Relaxed point defects in ZnGa3ON3 (Pmn21)

Each is one defect in a periodic cell, named by the atoms that it adds and removes. Nearby atoms may have rearranged, and its site needn't be the most stable one. Unless it was free, the lattice is the bulk crystal's, which may come from another functional.

Zn in place of one O atom (Ga36N36O11Zn13, charge -2), loosely relaxed in r2SCAN:
96
Lattice="0 0 -10.3858 9.5665 0 -5.1929 0 -11.0916 0" pbc="T T T"
Ga 9.565 -5.062 -15.566
N 7.967 -7.811 -13.615
N 6.373 -5.083 -13.612
N 9.565 -5.061 -13.616
N 7.954 -2.301 -13.591
O 6.131 -10.496 -13.538
Ga 6.376 -8.696 -12.963
Ga 4.783 -5.992 -12.971
Ga 7.979 -5.98 -12.978
Ga 6.367 -3.237 -12.986
Ga 9.505 -8.827 -12.829
Zn 7.66 -0.441 -12.836
O 1.818 -0.632 -11.257
N 3.18 -8.721 -11.017
N 6.366 -8.688 -11.041
N 1.585 -5.993 -11.007
N 4.778 -5.982 -11.02
N 7.961 -5.959 -11.022
N 3.188 -3.249 -11.005
N 6.363 -3.241 -11.036
N 9.559 -8.641 -10.904
O 4.78 -0.559 -10.92
O 7.911 -0.576 -10.833
Zn 6.314 -10.522 -10.381
Ga 1.558 -7.869 -10.375
Ga 4.766 -7.832 -10.381
Ga 7.941 -7.802 -10.37
Ga 3.178 -5.089 -10.369
Ga 6.365 -5.079 -10.371
Ga 7.974 -2.422 -10.363
Zn 3.12 -10.581 -10.341
Ga 4.779 -2.372 -10.334
Ga 1.597 -2.28 -10.342
Zn 0 -10.906 -8.712
N 7.987 -2.435 -8.466
O 3.424 -10.508 -8.353
O 6.398 -10.486 -8.396
O 9.565 -10.521 -8.394
N 1.55 -7.865 -8.415
N 4.78 -7.834 -8.432
N 7.94 -7.826 -8.429
N 3.191 -5.128 -8.422
N 6.376 -5.101 -8.416
N 1.663 -2.378 -8.409
N 4.818 -2.38 -8.415
Zn 7.954 -0.542 -8.001
Ga 3.174 -8.712 -7.768
Ga 9.564 -8.68 -7.839
Ga 1.573 -6.009 -7.786
Ga 4.785 -6.007 -7.775
Ga 7.969 -5.999 -7.767
Ga 3.226 -3.283 -7.789
Ga 6.402 -3.258 -7.757
Ga 0.019 -3.194 -7.806
Ga 6.365 -8.705 -7.737
Zn 1.879 -0.499 -7.674
Zn 4.916 -0.541 -7.737
O 7.757 -0.626 -6.05
N 9.563 -8.707 -5.933
N 0.008 -3.244 -5.857
N 3.198 -8.692 -5.847
N 6.38 -8.722 -5.823
N 1.602 -5.965 -5.83
N 4.798 -5.984 -5.824
N 7.98 -5.99 -5.818
N 3.224 -3.255 -5.839
N 6.398 -3.24 -5.805
O 4.796 -0.555 -5.732
O 1.665 -0.587 -5.63
Zn 0.014 -10.571 -5.335
Zn 3.245 -10.532 -5.197
Ga 7.999 -7.868 -5.183
Ga 1.619 -7.809 -5.185
Ga 4.795 -7.833 -5.187
Ga 0.001 -5.086 -5.185
Ga 3.206 -5.089 -5.18
Ga 6.392 -5.082 -5.176
Ga 1.615 -2.428 -5.171
Ga 7.992 -2.273 -5.153
Zn 6.443 -10.576 -5.149
Ga 4.799 -2.367 -5.144
N 1.591 -2.442 -3.271
O 3.165 -10.476 -3.202
N 1.617 -7.825 -3.242
N 4.773 -7.821 -3.238
N 0.001 -5.114 -3.227
N 3.188 -5.1 -3.226
N 4.762 -2.362 -3.224
Zn 1.613 -0.546 -2.823
Ga 1.597 -6.001 -2.572
Ga 0.005 -3.263 -2.578
Ga 3.181 -3.258 -2.568
Ga 3.191 -8.697 -2.546
Zn 4.63 -0.531 -2.54
N 0.007 -3.212 -0.625
Zn 0.007 -10.705 -0.511

Zn in place of one O atom (Ga36N36O11Zn13, charge +1, atomic moments summing to 0.6 μB), loosely relaxed in r2SCAN:
96
Lattice="0 0 -10.3858 9.5665 0 -5.1929 0 -11.0916 0" pbc="T T T"
O 6.265 -10.511 -13.567
N 7.999 -7.893 -13.643
N 6.403 -5.099 -13.635
N 7.996 -2.26 -13.63
Ga 6.367 -8.686 -12.972
Ga 7.997 -6.026 -12.993
Ga 6.374 -3.267 -12.997
Zn 7.486 -0.592 -12.697
N 6.369 -8.702 -11.058
O 1.681 -0.548 -11.076
N 3.194 -8.703 -11.036
N 1.593 -5.98 -11.033
N 4.784 -5.966 -11.041
N 7.975 -5.981 -11.046
N 3.194 -3.227 -11.018
N 6.384 -3.229 -11.049
O 4.795 -0.549 -10.945
O 7.911 -0.556 -10.815
Zn 3.186 -10.551 -10.406
Ga 1.588 -7.839 -10.405
Ga 4.781 -7.81 -10.404
Ga 7.967 -7.829 -10.413
Ga 3.184 -5.082 -10.394
Ga 6.382 -5.086 -10.395
Ga 4.792 -2.37 -10.353
Ga 1.604 -2.324 -10.396
Zn 6.309 -10.501 -10.33
Ga 7.973 -2.416 -10.321
Zn 0.012 -0.39 -8.583
N 4.788 -7.819 -8.453
N 7.964 -7.829 -8.464
O 3.302 -10.511 -8.373
O 6.382 -10.488 -8.351
O 9.564 -10.519 -8.368
N 1.578 -7.887 -8.449
N 0.001 -5.072 -8.442
N 3.161 -5.088 -8.44
N 6.375 -5.087 -8.442
N 4.782 -2.355 -8.433
N 7.972 -2.388 -8.427
N 1.564 -2.242 -8.435
Zn 7.961 -0.514 -7.898
Ga 0.01 -8.856 -7.753
Ga 3.208 -8.685 -7.777
Ga 6.38 -8.671 -7.757
Ga 1.573 -6.022 -7.797
Ga 4.78 -5.979 -7.801
Ga 7.972 -5.991 -7.797
Ga 3.192 -3.251 -7.803
Ga 6.377 -3.255 -7.782
Ga 0.002 -3.247 -7.778
Zn 4.891 -0.522 -7.767
Zn 2.068 -0.563 -7.472
N 3.199 -8.706 -5.863
N 4.785 -5.967 -5.85
N 3.183 -3.229 -5.853
O 7.859 -0.561 -5.901
N 0 -8.718 -5.822
N 6.375 -8.704 -5.845
N 1.594 -5.981 -5.849
N 7.977 -5.981 -5.843
N 0.004 -3.23 -5.843
N 6.372 -3.232 -5.828
O 4.766 -0.551 -5.752
O 1.659 -0.559 -5.588
Zn 9.54 -10.572 -5.528
Zn 0.001 -10.571 -5.218
Zn 6.371 -10.552 -5.215
Ga 1.602 -7.829 -5.218
Ga 4.787 -7.811 -5.212
Ga 7.982 -7.838 -5.213
Ga 0.001 -5.094 -5.195
Ga 3.189 -5.086 -5.202
Ga 6.386 -5.086 -5.203
Ga 4.777 -2.372 -5.161
Ga 7.96 -2.328 -5.203
Zn 3.26 -10.501 -5.122
Ga 1.598 -2.418 -5.118
N 1.606 -7.83 -3.27
N 4.782 -7.824 -3.262
N 0.003 -5.094 -3.244
N 3.194 -5.087 -3.248
N 1.594 -2.389 -3.223
N 4.786 -2.359 -3.24
O 3.18 -10.492 -3.144
Zn 1.595 -0.515 -2.692
Ga 0.002 -8.677 -2.631
Ga 3.191 -8.673 -2.562
Ga 1.6 -5.992 -2.602
Ga 4.787 -5.986 -2.606
Ga 0 -3.258 -2.584
Ga 3.191 -3.256 -2.585
Zn 4.674 -0.526 -2.571
N 0.001 -8.685 -0.718
N 0 -3.212 -0.629
Ga 0.002 -5.074 -0.011

Zn in place of one O atom (Ga36N36O11Zn13, charge +3, atomic moments summing to 0.6 μB), loosely relaxed in r2SCAN:
96
Lattice="0 0 -10.3858 9.5665 0 -5.1929 0 -11.0916 0" pbc="T T T"
Zn 9.554 -0.844 -13.901
O 6.279 -10.505 -13.569
N 7.957 -7.858 -13.648
N 6.39 -5.075 -13.646
N 8.035 -2.273 -13.647
Ga 6.342 -8.686 -12.956
Ga 7.962 -5.987 -12.984
Ga 6.348 -3.262 -12.988
Zn 7.446 -0.612 -12.7
N 4.79 -5.972 -11.051
N 3.188 -8.71 -11.042
N 6.37 -8.718 -11.048
N 9.565 -8.737 -11.048
N 1.602 -5.967 -11.042
N 7.976 -5.987 -11.044
N 3.214 -3.228 -11.041
N 6.394 -3.218 -11.048
O 1.589 -0.546 -10.941
O 4.794 -0.539 -10.948
O 7.945 -0.549 -10.853
Zn 3.202 -10.547 -10.403
Ga 1.613 -7.808 -10.415
Ga 4.78 -7.815 -10.406
Ga 7.949 -7.83 -10.401
Ga 3.201 -5.083 -10.408
Ga 6.38 -5.086 -10.399
Ga 1.623 -2.397 -10.429
Ga 4.798 -2.358 -10.361
Zn 6.326 -10.514 -10.311
Ga 7.977 -2.403 -10.307
N 1.608 -7.855 -8.459
N 4.79 -7.826 -8.457
N 7.967 -7.826 -8.459
N 3.177 -5.075 -8.453
N 6.374 -5.079 -8.45
N 1.532 -2.275 -8.453
O 3.287 -10.506 -8.377
N 0 -5.105 -8.447
N 7.971 -2.361 -8.407
N 4.777 -2.34 -8.443
O 6.408 -10.499 -8.326
O 9.565 -10.508 -8.322
Ga 3.223 -8.687 -7.764
Ga 6.381 -8.671 -7.757
Ga 1.607 -5.986 -7.791
Ga 4.79 -5.986 -7.806
Ga 7.967 -5.98 -7.803
Ga 3.221 -3.26 -7.797
Ga 6.369 -3.251 -7.8
Zn 4.895 -0.512 -7.77
Zn 7.969 -0.509 -7.831
Ga 0.001 -8.544 -7.728
Ga 0.001 -3.334 -7.735
Zn 2.102 -0.603 -7.518
N 3.196 -8.72 -5.858
N 9.565 -8.647 -5.872
N 1.591 -5.985 -5.851
N 4.777 -5.973 -5.858
N 7.966 -5.969 -5.85
N 3.177 -3.218 -5.857
N 6.378 -8.709 -5.846
N 0.001 -3.236 -5.822
N 6.355 -3.229 -5.845
O 4.777 -0.541 -5.756
O 1.622 -0.549 -5.664
O 7.981 -0.547 -5.744
Zn 0.001 -10.566 -5.171
Zn 6.365 -10.547 -5.208
Ga 1.617 -7.831 -5.213
Ga 4.783 -7.816 -5.213
Ga 7.953 -7.809 -5.219
Ga 0 -5.103 -5.182
Ga 3.188 -5.085 -5.206
Ga 6.368 -5.086 -5.216
Ga 4.771 -2.359 -5.167
Ga 7.948 -2.4 -5.24
Zn 3.242 -10.518 -5.123
Ga 1.594 -2.402 -5.12
N 1.6 -7.828 -3.272
N 4.775 -7.824 -3.264
N 3.192 -5.079 -3.258
N 0.002 -5.093 -3.242
N 1.597 -2.363 -3.218
N 4.793 -2.338 -3.249
O 3.156 -10.502 -3.137
Ga 3.186 -8.673 -2.568
Ga 0.002 -8.648 -2.616
Ga 1.603 -5.985 -2.61
Ga 4.778 -5.985 -2.613
Ga 0.002 -3.26 -2.602
Ga 3.201 -3.25 -2.609
Zn 1.595 -0.511 -2.639
Zn 4.67 -0.51 -2.576
N 0.003 -3.234 -0.645
Zn 0.002 -10.503 -0.387
Ga 0 -5.094 -0.021

Zn in place of one O atom (Ga36N36O11Zn13, charge -1, atomic moments summing to 0.6 μB), loosely relaxed in r2SCAN:
96
Lattice="0 0 -10.3858 9.5665 0 -5.1929 0 -11.0916 0" pbc="T T T"
Ga 9.564 -5.064 -15.574
N 7.959 -7.818 -13.622
N 6.375 -5.078 -13.616
N 9.56 -5.065 -13.623
N 7.961 -2.28 -13.599
O 6.208 -10.506 -13.542
Ga 6.367 -8.689 -12.964
Ga 4.783 -5.988 -12.974
Ga 7.976 -5.983 -12.98
Ga 6.369 -3.234 -12.987
Ga 9.485 -8.827 -12.843
Zn 7.667 -0.477 -12.77
O 1.846 -0.63 -11.251
N 3.181 -8.718 -11.016
N 6.365 -8.692 -11.045
N 1.585 -5.994 -11.01
N 4.781 -5.981 -11.024
N 7.961 -5.963 -11.026
N 3.19 -3.248 -11.007
N 6.37 -3.236 -11.037
N 9.558 -8.654 -10.918
O 4.8 -0.556 -10.926
O 7.919 -0.567 -10.804
Zn 3.158 -10.575 -10.363
Zn 6.319 -10.514 -10.365
Ga 1.557 -7.867 -10.378
Ga 4.769 -7.826 -10.384
Ga 7.942 -7.803 -10.375
Ga 3.179 -5.09 -10.376
Ga 6.367 -5.079 -10.374
Ga 1.598 -2.284 -10.352
Ga 4.782 -2.375 -10.34
Ga 7.974 -2.422 -10.347
Zn 0.011 -10.959 -8.717
N 7.983 -2.422 -8.451
O 6.381 -10.492 -8.378
N 1.538 -7.884 -8.417
N 4.776 -7.841 -8.434
N 7.936 -7.828 -8.435
N 3.185 -5.135 -8.427
N 6.372 -5.097 -8.419
N 1.654 -2.389 -8.415
N 4.808 -2.377 -8.42
O 3.353 -10.521 -8.345
Zn 7.946 -0.538 -7.968
Ga 3.171 -8.706 -7.77
Ga 9.56 -8.668 -7.833
Ga 1.566 -6.018 -7.792
Ga 4.784 -6.007 -7.78
Ga 7.968 -5.995 -7.773
Ga 3.226 -3.297 -7.793
Ga 6.396 -3.256 -7.76
Ga 0.01 -3.206 -7.806
Ga 6.364 -8.7 -7.737
Zn 4.893 -0.54 -7.747
Zn 1.91 -0.579 -7.644
O 7.786 -0.593 -6.003
N 3.192 -8.691 -5.852
N 9.559 -8.707 -5.927
N 0.002 -3.24 -5.858
N 6.372 -8.716 -5.824
N 1.599 -5.966 -5.837
N 4.793 -5.979 -5.828
N 7.976 -5.987 -5.824
N 3.216 -3.25 -5.843
N 6.395 -3.232 -5.807
O 4.78 -0.555 -5.739
O 1.652 -0.576 -5.649
Zn 0.01 -10.561 -5.276
Zn 6.407 -10.568 -5.174
Zn 3.241 -10.522 -5.194
Ga 7.992 -7.86 -5.191
Ga 1.611 -7.806 -5.19
Ga 4.787 -7.825 -5.19
Ga -0.001 -5.087 -5.189
Ga 3.199 -5.088 -5.183
Ga 6.39 -5.079 -5.181
Ga 1.607 -2.429 -5.169
Ga 7.991 -2.277 -5.162
Ga 4.794 -2.371 -5.146
N 1.592 -2.431 -3.274
O 0.004 -10.522 -3.176
O 3.189 -10.476 -3.203
N 1.613 -7.826 -3.246
N 4.769 -7.824 -3.24
N 0 -5.108 -3.232
N 3.188 -5.096 -3.229
N 4.766 -2.354 -3.226
Zn 1.634 -0.543 -2.815
Ga 1.596 -5.997 -2.576
Ga 0.006 -3.259 -2.58
Ga 3.183 -3.254 -2.571
Ga 3.185 -8.691 -2.546
Zn 4.663 -0.521 -2.549
N 0.007 -3.209 -0.627
Zn 0.057 -10.694 -0.525

Zn in place of one N atom (Ga36N35O12Zn13, charge +1), loosely relaxed in r2SCAN:
96
Lattice="0 0 -10.3858 9.5665 0 -5.1929 0 -11.0916 0" pbc="T T T"
Ga 9.565 -5.062 -15.568
N 7.974 -7.842 -13.689
N 6.382 -5.102 -13.622
N 7.963 -2.366 -13.634
O 6.398 -10.522 -13.513
Ga 9.56 -8.936 -13.469
Ga 4.789 -5.994 -12.98
Ga 7.987 -6.003 -12.996
Ga 6.374 -3.246 -13.002
Zn 4.804 -0.504 -12.962
Zn 8.01 -0.507 -12.994
Ga 6.414 -8.698 -12.942
N 6.336 -3.245 -11.053
N 3.22 -8.74 -11.014
N 6.451 -8.678 -11.009
N 1.594 -5.954 -11.019
N 4.774 -5.998 -11.028
N 7.962 -5.918 -11.036
N 3.198 -3.231 -11.037
O 1.666 -0.581 -11.017
O 7.896 -0.624 -10.951
O 4.79 -0.523 -10.941
Zn 6.372 -10.538 -10.388
Ga 1.63 -7.809 -10.449
Ga 4.791 -7.831 -10.371
Ga 3.196 -5.073 -10.379
Ga 6.337 -5.067 -10.389
Ga 7.926 -2.456 -10.372
Ga 1.605 -2.374 -10.353
Ga 4.775 -2.344 -10.358
Zn 3.185 -10.576 -10.341
Ga 7.931 -7.665 -10.245
Zn 9.561 -0.083 -10.165
O 0.001 -10.771 -8.729
N 1.591 -7.847 -8.488
N 7.969 -2.369 -8.462
O 6.352 -10.515 -8.369
N 4.765 -7.85 -8.423
N 0.002 -5.089 -8.431
N 3.187 -5.101 -8.432
N 6.364 -5.083 -8.437
N 1.604 -2.366 -8.44
N 4.783 -2.342 -8.443
O 3.171 -10.524 -8.319
N 7.942 -7.814 -8.334
Ga 1.584 -6.003 -7.803
Ga 4.778 -5.996 -7.784
Ga 7.964 -5.938 -7.762
Ga 0.001 -3.235 -7.812
Ga 3.197 -3.244 -7.81
Ga 6.363 -3.234 -7.793
Ga 9.565 -3.227 -7.793
Zn 1.558 -0.507 -7.798
Zn 4.764 -0.506 -7.77
Zn 7.88 -0.536 -7.808
Ga 3.155 -8.701 -7.749
Ga 6.339 -8.716 -7.738
Zn 0.031 -9.071 -6.016
N 0.002 -3.212 -5.856
N 3.233 -3.239 -5.86
N 3.117 -8.68 -5.819
N 6.346 -8.74 -5.834
N 4.794 -5.997 -5.834
N 7.971 -5.954 -5.83
N 1.61 -5.913 -5.843
N 6.371 -3.23 -5.843
O 1.665 -0.622 -5.752
O 7.9 -0.581 -5.828
O 4.779 -0.52 -5.747
Ga 7.933 -7.809 -5.261
Zn 3.194 -10.538 -5.189
Ga 4.775 -7.832 -5.179
Ga 3.231 -5.06 -5.196
Ga 6.372 -5.072 -5.183
Ga 0.002 -5.045 -5.197
Ga 1.643 -2.455 -5.175
Ga 7.967 -2.375 -5.162
Ga 4.794 -2.342 -5.164
Zn 6.383 -10.572 -5.149
Ga 1.647 -7.655 -5.043
N 1.597 -2.37 -3.265
O 3.215 -10.511 -3.17
N 4.804 -7.847 -3.23
N -0.001 -5.079 -3.244
N 3.201 -5.081 -3.245
N 4.787 -2.34 -3.248
O 0.003 -10.539 -3.129
N 1.634 -7.806 -3.135
Ga 0.006 -8.677 -2.567
Ga 1.604 -5.934 -2.564
Ga 3.208 -3.232 -2.6
Zn 1.689 -0.537 -2.611
Ga 3.232 -8.712 -2.536
N 0.003 -3.216 -0.652
N -0.001 -8.719 -0.637
Zn 0 -10.663 -0.294

Zn in place of one N atom (Ga36N35O12Zn13, charge +3), loosely relaxed in r2SCAN:
96
Lattice="0 0 -10.3858 9.5665 0 -5.1929 0 -11.0916 0" pbc="T T T"
N 7.91 -7.797 -13.705
N 6.376 -5.081 -13.657
N 7.973 -2.354 -13.616
O 6.404 -10.516 -13.523
Ga 6.377 -8.696 -12.961
Ga 7.972 -5.973 -13.012
Ga 6.361 -3.243 -13.016
Zn 4.824 -0.512 -12.975
Zn 7.953 -0.527 -12.998
N 3.238 -8.732 -11.073
N 4.787 -5.981 -11.067
N 7.994 -6.005 -11.053
N 1.607 -5.934 -11.079
N 3.188 -3.205 -11.065
N 6.364 -3.235 -11.066
N 6.426 -8.728 -11.042
O 4.817 -0.533 -10.957
O 1.658 -0.546 -10.859
O 8.077 -0.486 -10.885
Ga 1.736 -7.739 -10.475
Zn 6.391 -10.572 -10.376
Ga 4.811 -7.814 -10.415
Ga 7.958 -7.808 -10.356
Ga 3.21 -5.05 -10.417
Ga 6.372 -5.089 -10.42
Ga 4.78 -2.355 -10.376
Ga 7.942 -2.417 -10.411
Zn 3.256 -10.541 -10.336
Ga 1.603 -2.391 -10.332
Ga 0 -8.652 -8.643
N 1.659 -7.802 -8.508
N 4.78 -7.838 -8.469
N 0.002 -5.091 -8.464
N 3.189 -5.081 -8.464
N 6.378 -5.076 -8.475
N 4.788 -2.342 -8.462
N 7.997 -2.299 -8.483
O 6.339 -10.524 -8.364
N 7.989 -7.851 -8.408
N 1.595 -2.355 -8.422
O 3.164 -10.518 -8.33
O 0.001 -10.408 -7.977
Ga 3.196 -8.698 -7.768
Ga 6.348 -8.709 -7.792
Ga 1.597 -5.976 -7.816
Ga 4.782 -5.983 -7.825
Ga 7.971 -5.951 -7.83
Ga 0.001 -3.25 -7.812
Ga 3.209 -3.243 -7.821
Ga 6.376 -3.232 -7.827
Ga 9.565 -3.225 -7.801
Zn 1.615 -0.528 -7.807
Zn 4.744 -0.514 -7.784
Zn 7.744 -0.558 -7.634
Zn 0.014 -9.697 -6.125
N 3.145 -8.728 -5.852
N 6.329 -8.733 -5.885
N 1.574 -6.008 -5.858
N 4.78 -5.982 -5.873
N 7.961 -5.934 -5.89
N 0.002 -3.231 -5.862
N 3.207 -3.236 -5.871
N 6.381 -3.205 -5.874
O 4.754 -0.534 -5.765
O 1.49 -0.482 -5.693
O 7.915 -0.545 -5.666
Ga 7.829 -7.738 -5.283
Zn 3.18 -10.572 -5.183
Ga 1.612 -7.81 -5.16
Ga 4.757 -7.816 -5.218
Ga 0.001 -5.073 -5.213
Ga 3.195 -5.09 -5.227
Ga 6.359 -5.05 -5.225
Ga 1.629 -2.417 -5.22
Ga 4.79 -2.355 -5.181
Zn 6.315 -10.541 -5.145
Ga 7.967 -2.391 -5.141
Zn 0 -0.419 -4.381
N 4.791 -7.837 -3.273
N 0.001 -5.062 -3.27
N 3.186 -5.074 -3.281
N 1.569 -2.301 -3.29
N 4.779 -2.34 -3.268
O 3.228 -10.522 -3.171
N 1.577 -7.848 -3.211
O 0.001 -10.566 -2.72
Ga 3.221 -8.706 -2.598
Ga 4.783 -5.982 -2.633
Ga 1.597 -5.949 -2.634
Ga 3.194 -3.231 -2.631
Ga -0.001 -8.665 -2.483
Zn 1.825 -0.56 -2.444
N 0.002 -3.203 -0.661
N -0.001 -8.675 -0.455
Zn 0.004 -10.64 -0.389
Ga 0 -5.066 -0.03

Zn in place of one N atom (Ga36N35O12Zn13, charge +5), loosely relaxed in r2SCAN:
96
Lattice="0 0 -10.3858 9.5665 0 -5.1929 0 -11.0916 0" pbc="T T T"
Ga 9.565 -8.92 -13.938
N 6.305 -5.066 -13.659
O 9.564 -10.689 -13.632
N 8.016 -7.831 -13.563
N 7.958 -2.382 -13.642
O 6.394 -10.515 -13.514
Ga 7.881 -5.866 -13.105
Ga 6.347 -3.21 -13.013
Ga 9.565 -3.209 -12.998
Zn 7.932 -0.552 -12.981
Zn 4.793 -0.515 -12.97
Ga 6.386 -8.726 -12.926
N 8.06 -6.059 -11.072
N 3.206 -3.227 -11.066
N 6.378 -3.246 -11.065
N 3.193 -8.751 -10.993
N 6.365 -8.749 -11.004
N 4.797 -6.011 -11.04
N 1.608 -5.946 -11.007
O 1.664 -0.576 -10.969
O 4.796 -0.544 -10.957
O 7.964 -0.536 -10.952
Ga 1.682 -7.759 -10.447
Ga 4.741 -7.835 -10.353
Ga 3.234 -5.037 -10.417
Ga 6.324 -5.04 -10.388
Ga 1.618 -2.391 -10.358
Ga 4.781 -2.355 -10.371
Ga 7.951 -2.394 -10.371
Zn 3.217 -10.603 -10.332
Zn 6.35 -10.605 -10.344
Ga 7.613 -7.693 -10.16
Zn 9.564 -11.009 -10.129
N 3.264 -5.065 -8.467
N 6.396 -5.102 -8.455
N 7.977 -2.356 -8.467
N 4.798 -2.341 -8.463
N 4.768 -7.856 -8.41
N 1.549 -7.832 -8.365
N 0.002 -5.092 -8.43
N 1.606 -2.382 -8.446
O 3.168 -10.518 -8.32
O 6.364 -10.526 -8.342
O 9.564 -10.519 -8.267
N 7.965 -7.848 -8.33
Ga 1.691 -5.864 -7.906
Ga 4.812 -6.004 -7.791
Ga 7.978 -5.934 -7.752
Ga 3.221 -3.21 -7.818
Ga 6.378 -3.223 -7.817
Zn 1.627 -0.552 -7.784
Zn 7.883 -0.551 -7.766
Zn 4.772 -0.516 -7.778
Ga 6.324 -8.76 -7.702
Ga 3.181 -8.729 -7.731
Ga 9.564 -8.726 -7.678
Zn 0.005 -7.292 -6.821
N 1.514 -6.055 -5.874
N -0.001 -3.225 -5.856
N 3.189 -3.244 -5.87
N 6.365 -3.228 -5.873
N 3.198 -8.752 -5.81
N 6.372 -8.751 -5.797
N 4.771 -6.011 -5.843
N 7.963 -5.944 -5.814
O 7.908 -0.576 -5.775
O 1.599 -0.535 -5.756
O 4.774 -0.545 -5.765
N 9.564 -8.744 -5.666
Ga 7.881 -7.757 -5.259
Zn 3.217 -10.608 -5.153
Ga 4.824 -7.838 -5.161
Ga 3.244 -5.039 -5.196
Ga 6.336 -5.038 -5.223
Ga 1.614 -2.394 -5.178
Ga 4.789 -2.356 -5.179
Ga 7.956 -2.393 -5.167
Zn 6.353 -10.604 -5.141
Ga 0.002 -4.995 -5.128
Ga 1.95 -7.696 -4.968
N 3.171 -5.101 -3.263
N 1.59 -2.357 -3.273
N 4.769 -2.339 -3.27
N 4.797 -7.856 -3.219
N 0 -5.081 -3.218
O 3.2 -10.526 -3.15
N 1.595 -7.848 -3.139
Ga 4.756 -6.005 -2.6
Ga 1.59 -5.934 -2.56
Ga 0 -3.203 -2.598
Ga 3.191 -3.221 -2.623
Zn 1.678 -0.549 -2.576
Ga 3.242 -8.758 -2.511
N 0.004 -3.211 -0.655
Zn 0.003 -10.795 -0.19
Ga 0.004 -5.033 -0.01

Zn in place of one N atom (Ga36N35O12Zn13, charge -1), loosely relaxed in r2SCAN:
96
Lattice="0 0 -10.3858 9.5665 0 -5.1929 0 -11.0916 0" pbc="T T T"
N 7.899 -7.776 -13.78
N 6.361 -5.069 -13.639
N 9.56 -5.077 -13.637
N 7.968 -2.333 -13.613
O 6.416 -10.517 -13.515
Ga 9.477 -8.812 -13.297
Ga 6.42 -8.686 -12.961
Ga 7.963 -5.986 -13.027
Ga 6.376 -3.222 -12.996
Ga 9.565 -3.229 -12.995
Zn 4.831 -0.49 -12.962
Zn 8.084 -0.45 -12.943
N 7.933 -5.879 -11.072
N 3.212 -8.727 -11.025
N 6.434 -8.672 -11.032
N 4.769 -5.989 -11.039
N 1.592 -5.938 -11.027
N 3.203 -3.226 -11.03
N 6.336 -3.225 -11.048
O 1.692 -0.582 -10.972
O 7.955 -0.639 -10.91
O 4.812 -0.511 -10.937
Ga 1.599 -7.811 -10.458
Zn 6.445 -10.542 -10.406
Ga 4.793 -7.832 -10.388
Ga 8.004 -7.671 -10.373
Ga 3.19 -5.072 -10.38
Ga 6.332 -5.052 -10.4
Ga 9.565 -5.079 -10.407
Ga 7.949 -2.441 -10.367
Zn 3.204 -10.558 -10.336
Ga 1.605 -2.369 -10.34
Ga 4.781 -2.328 -10.35
O 0.008 -10.663 -8.738
N 1.577 -7.83 -8.518
N 7.96 -2.391 -8.451
O 6.335 -10.532 -8.381
N 4.753 -7.848 -8.442
N 7.938 -7.825 -8.415
N 3.178 -5.097 -8.433
N 6.354 -5.087 -8.449
N 1.596 -2.352 -8.431
N 4.776 -2.34 -8.432
O 3.164 -10.521 -8.327
O 9.56 -10.648 -8.015
Ga 3.128 -8.695 -7.765
Ga 6.344 -8.72 -7.786
Ga 1.571 -6.017 -7.806
Ga 4.772 -6.003 -7.795
Ga 7.962 -5.966 -7.805
Ga 3.184 -3.241 -7.802
Ga 6.358 -3.243 -7.79
Ga 9.562 -3.234 -7.792
Zn 7.85 -0.561 -7.773
Zn 1.503 -0.465 -7.772
Zn 4.739 -0.497 -7.753
Zn 0.007 -9.232 -5.92
N 6.344 -8.743 -5.879
N 9.553 -8.668 -5.887
N 7.963 -5.931 -5.873
N 3.253 -3.29 -5.856
N 3.132 -8.68 -5.838
N 1.607 -5.956 -5.845
N 4.801 -6.009 -5.845
N 0.009 -3.246 -5.849
N 6.372 -3.221 -5.839
O 1.775 -0.75 -5.79
O 7.886 -0.581 -5.786
O 4.78 -0.52 -5.736
Ga 7.931 -7.799 -5.309
Zn 3.133 -10.543 -5.202
Ga 4.775 -7.851 -5.202
Ga 3.225 -5.104 -5.201
Ga 6.369 -5.067 -5.201
Ga 9.558 -5.059 -5.198
Ga 1.656 -2.5 -5.174
Ga 4.786 -2.34 -5.164
Zn 6.38 -10.559 -5.148
Ga 1.579 -7.75 -5.057
Ga 7.964 -2.358 -5.142
Zn 0.163 -0.005 -4.809
N -0.001 -5.084 -3.258
N 1.603 -2.39 -3.257
O 3.234 -10.517 -3.164
N 4.795 -7.848 -3.247
N 3.2 -5.086 -3.248
N 4.782 -2.331 -3.245
N 1.638 -7.801 -3.134
Ga 0.001 -8.719 -2.625
Ga 4.787 -5.997 -2.606
Ga 1.599 -5.95 -2.574
Ga 3.212 -3.243 -2.595
Zn 1.728 -0.561 -2.565
Ga 3.223 -8.711 -2.546
N -0.001 -3.206 -0.648
Zn 0.002 -10.607 -0.305
